Relaxed structures: Fm-3m LiBr(100) on R-3m Sr2NI(10-11)

8 cells of LiBr(100) on 4 of Sr2NI(10-11), with [01-1] along [1-210]; the film is strained by +4.0% and +1.3% in the plane and −1.5% along its normal. The learned potential PET-MAD placed the film on the substrate, for up to three pairs of terminations. DFT then relaxed up to 6 Å on each side of the interface, with the rest of the substrate held and the rest of the film rigid, and the same atoms of each slab alone.

The interface (56 Br, 24 I, 56 Li, 24 N and 48 Sr atoms), relaxed in r2SCAN+rVV10:
208
Lattice="8.0054 0 0 -4.0027 15.5958 0 0 0 53.76" pbc="T T F"
I 0.003 1.521 6.88
I -1.998 9.319 6.88
Sr 1.929 3.887 8.302
Sr 6.087 3.882 8.29
Sr -0.072 11.685 8.302
Sr 4.086 11.68 8.29
N 4.007 5.041 9.319
N 2.006 12.838 9.319
N -0.005 5.079 9.355
N -2.006 12.877 9.355
Sr 5.997 6.699 9.963
Sr 3.996 14.497 9.963
Sr 2.013 6.632 10.116
Sr 0.011 14.43 10.116
I 2.025 1.534 10.683
I 5.985 1.534 10.68
I 0.023 9.332 10.683
I 3.984 9.332 10.68
Sr 4.03 4.242 11.66
Sr -0.025 4.256 11.688
Sr 2.028 12.04 11.66
Sr -2.026 12.054 11.688
N 1.999 5.767 12.577
N 6.004 5.765 12.588
N -0.002 13.565 12.577
N 4.002 13.563 12.588
Sr 0 7.214 13.484
Sr 4.003 7.214 13.484
Sr -2.001 15.012 13.484
Sr 2.001 15.012 13.484
I 0 2.101 14.25
I 4.003 2.101 14.25
I -2.001 9.899 14.25
I 2.001 9.899 14.25
Sr 2.001 4.786 15.016
Sr 6.004 4.786 15.016
Sr 0 12.584 15.016
Sr 4.003 12.584 15.016
N 0 6.257 15.964
N 4.003 6.257 15.964
N -2.001 14.055 15.964
N 2.001 14.055 15.964
Sr 2.001 7.728 16.912
Sr 6.004 7.728 16.912
Sr 0 15.526 16.912
Sr 4.003 15.526 16.912
I 2.001 2.615 17.678
I 6.004 2.615 17.678
I 0 10.413 17.678
I 4.003 10.413 17.678
Sr 0 5.299 18.444
Sr 4.003 5.299 18.444
Sr -2.001 13.097 18.444
Sr 2.001 13.097 18.444
N 2.001 6.771 19.392
N 6.004 6.771 19.392
N 0 14.568 19.392
N 4.003 14.568 19.392
Sr 2.001 0.444 20.34
Sr 6.004 0.444 20.34
Sr 0 8.242 20.34
Sr 4.003 8.242 20.34
I 0 3.128 21.107
I 4.003 3.128 21.107
I -2.001 10.926 21.107
I 2.001 10.926 21.107
Sr 2.001 5.813 21.873
Sr 6.004 5.813 21.873
Sr 0 13.611 21.873
Sr 4.003 13.611 21.873
N 0.014 7.254 22.79
N 4.019 7.262 22.786
N -2.018 15.056 22.784
N 1.988 15.057 22.793
Sr -0.018 0.978 23.692
Sr 3.945 0.99 23.701
Sr -1.954 8.783 23.687
Sr 2.032 8.783 23.704
I 5.953 3.641 24.62
I 0.052 11.442 24.623
I 2.023 3.654 24.745
I 3.981 11.454 24.742
Sr 4.032 6.372 25.233
Sr 1.964 14.164 25.222
Sr 0.018 6.32 25.295
Sr -2.011 14.124 25.315
N 7.924 0.113 26.024
N 3.904 0.16 26.035
N -1.922 7.919 26.015
N 2.102 7.946 26.035
Sr 1.816 1.269 27.13
Sr 5.919 1.265 27.096
Sr 0.087 9.052 27.102
Sr 4.188 9.07 27.123
I -0.291 3.936 28.046
I -1.708 11.726 28.045
Br 0.661 9.144 30.443
Br 1.498 1.427 30.537
Br 5.359 1.371 30.464
Br 4.58 9.228 30.546
Li 7.02 3.498 30.629
Li -0.949 11.273 30.612
Br 1.073 13.124 30.748
Br 5.015 5.374 30.759
Li 2.979 3.561 30.932
Li -0.888 7.073 30.871
Li 3.186 11.417 30.931
Li -0.916 14.973 30.869
Br 1.176 5.445 30.996
Li 3.021 7.229 30.95
Br -3.078 13.328 30.986
Li 2.954 14.976 30.95
Li 1.116 1.457 33.362
Li 5.137 1.476 33.427
Br 7.106 3.385 33.392
Li 5.063 5.349 33.395
Li 0.937 9.265 33.385
Li 4.961 9.26 33.384
Br -1.028 11.174 33.386
Li 1.002 13.117 33.399
Br 3.137 3.361 33.483
Li 1.048 5.374 33.507
Br -1.031 7.343 33.458
Br 3.019 7.367 33.528
Br 2.949 11.175 33.475
Li -2.946 13.202 33.496
Br -0.877 15.127 33.476
Br 3.049 15.184 33.513
Br 1.04 1.468 36.134
Br 5.043 1.468 36.134
Li 3.041 3.417 36.134
Li 7.044 3.417 36.134
Br 1.04 5.367 36.134
Br 5.043 5.367 36.134
Li -0.961 7.316 36.134
Li 3.041 7.316 36.134
Br 1.04 9.266 36.134
Br 5.043 9.266 36.134
Li -0.961 11.215 36.134
Li 3.041 11.215 36.134
Br -2.963 13.165 36.134
Br 1.04 13.165 36.134
Li -0.961 15.114 36.134
Li 3.041 15.114 36.134
Li 1.04 1.468 38.814
Li 5.043 1.468 38.814
Br 3.041 3.417 38.814
Br 7.044 3.417 38.814
Li 1.04 5.367 38.814
Li 5.043 5.367 38.814
Br -0.961 7.316 38.814
Br 3.041 7.316 38.814
Li 1.04 9.266 38.814
Li 5.043 9.266 38.814
Br -0.961 11.215 38.814
Br 3.041 11.215 38.814
Li -2.963 13.165 38.814
Li 1.04 13.165 38.814
Br -0.961 15.114 38.814
Br 3.041 15.114 38.814
Br 1.04 1.468 41.494
Br 5.043 1.468 41.494
Li 3.041 3.417 41.494
Li 7.044 3.417 41.494
Br 1.04 5.367 41.494
Br 5.043 5.367 41.494
Li -0.961 7.316 41.494
Li 3.041 7.316 41.494
Br 1.04 9.266 41.494
Br 5.043 9.266 41.494
Li -0.961 11.215 41.494
Li 3.041 11.215 41.494
Br -2.963 13.165 41.494
Br 1.04 13.165 41.494
Li -0.961 15.114 41.494
Li 3.041 15.114 41.494
Br 3.04 3.414 44.134
Br 7.043 3.414 44.134
Br -0.962 7.313 44.134
Br 3.04 7.313 44.134
Br -0.962 11.212 44.134
Br 3.04 11.212 44.134
Br -0.962 15.111 44.134
Br 3.04 15.111 44.134
Li 1.054 1.478 44.214
Li 5.057 1.478 44.214
Li 1.054 5.377 44.214
Li 5.057 5.377 44.214
Li 1.054 9.276 44.214
Li 5.057 9.276 44.214
Li -2.949 13.175 44.214
Li 1.054 13.175 44.214
Li 3.045 3.42 46.672
Li 7.047 3.42 46.672
Li -0.958 7.319 46.672
Li 3.045 7.319 46.672
Li -0.958 11.218 46.672
Li 3.045 11.218 46.672
Li -0.958 15.117 46.672
Li 3.045 15.117 46.672
Br 1.043 1.464 46.89
Br 5.045 1.464 46.89
Br 1.043 5.363 46.89
Br 5.045 5.363 46.89
Br 1.042 9.262 46.89
Br 5.045 9.262 46.89
Br -2.96 13.161 46.89
Br 1.042 13.161 46.89

The strained slab of Fm-3m LiBr(100) alone (56 Br and 56 Li atoms), relaxed in r2SCAN+rVV10:
112
Lattice="8.0054 0 0 -4.0027 15.5958 0 0 0 30.24" pbc="T T F"
Br 1.044 1.445 7.045
Br 5.047 1.445 7.045
Br 1.044 5.344 7.045
Br 5.047 5.344 7.045
Br 1.045 9.243 7.045
Br 5.047 9.243 7.045
Br -2.958 13.142 7.045
Br 1.044 13.142 7.045
Li 3.045 3.397 7.263
Li 7.048 3.397 7.263
Li -0.958 7.296 7.263
Li 3.045 7.296 7.263
Li -0.958 11.195 7.263
Li 3.045 11.195 7.263
Li -0.958 15.094 7.263
Li 3.045 15.094 7.263
Li 1.043 1.45 9.72
Li 5.045 1.45 9.72
Li 1.042 5.349 9.72
Li 5.045 5.349 9.72
Li 1.043 9.248 9.72
Li 5.045 9.248 9.72
Li -2.96 13.147 9.72
Li 1.042 13.147 9.72
Br 3.045 3.397 9.801
Br 7.048 3.397 9.801
Br -0.958 7.296 9.801
Br 3.045 7.296 9.801
Br -0.958 11.195 9.801
Br 3.045 11.195 9.801
Br -0.958 15.094 9.801
Br 3.045 15.094 9.801
Br 1.043 1.449 12.44
Br 5.046 1.449 12.44
Li 3.045 3.399 12.44
Li 7.047 3.399 12.44
Br 1.043 5.348 12.44
Br 5.046 5.348 12.44
Li -0.958 7.298 12.44
Li 3.045 7.298 12.44
Br 1.043 9.247 12.44
Br 5.046 9.247 12.44
Li -0.958 11.197 12.44
Li 3.045 11.197 12.44
Br -2.96 13.146 12.44
Br 1.043 13.146 12.44
Li -0.958 15.096 12.44
Li 3.045 15.096 12.44
Li 1.043 1.449 15.12
Li 5.046 1.449 15.12
Br 3.045 3.399 15.12
Br 7.047 3.399 15.12
Li 1.043 5.348 15.12
Li 5.046 5.348 15.12
Br -0.958 7.298 15.12
Br 3.045 7.298 15.12
Li 1.043 9.247 15.12
Li 5.046 9.247 15.12
Br -0.958 11.197 15.12
Br 3.045 11.197 15.12
Li -2.96 13.146 15.12
Li 1.043 13.146 15.12
Br -0.958 15.096 15.12
Br 3.045 15.096 15.12
Br 1.043 1.449 17.799
Br 5.046 1.449 17.799
Li 3.045 3.399 17.799
Li 7.047 3.399 17.799
Br 1.043 5.348 17.799
Br 5.046 5.348 17.799
Li -0.958 7.298 17.799
Li 3.045 7.298 17.799
Br 1.043 9.247 17.799
Br 5.046 9.247 17.799
Li -0.958 11.197 17.799
Li 3.045 11.197 17.799
Br -2.96 13.146 17.799
Br 1.043 13.146 17.799
Li -0.958 15.096 17.799
Li 3.045 15.096 17.799
Br 3.043 3.396 20.439
Br 7.046 3.396 20.439
Br -0.959 7.294 20.439
Br 3.044 7.294 20.439
Br -0.959 11.194 20.439
Br 3.043 11.194 20.439
Br -0.959 15.092 20.439
Br 3.043 15.092 20.439
Li 1.058 1.459 20.52
Li 5.06 1.459 20.52
Li 1.057 5.358 20.52
Li 5.06 5.358 20.52
Li 1.058 9.257 20.52
Li 5.06 9.257 20.52
Li -2.945 13.156 20.52
Li 1.058 13.156 20.52
Li 3.048 3.402 22.977
Li 7.051 3.402 22.977
Li -0.955 7.301 22.977
Li 3.048 7.301 22.977
Li -0.955 11.2 22.977
Li 3.048 11.2 22.977
Li -0.955 15.099 22.977
Li 3.048 15.099 22.977
Br 1.046 1.446 23.195
Br 5.048 1.446 23.195
Br 1.046 5.345 23.195
Br 5.048 5.345 23.195
Br 1.046 9.244 23.195
Br 5.048 9.244 23.195
Br -2.957 13.143 23.195
Br 1.046 13.143 23.195
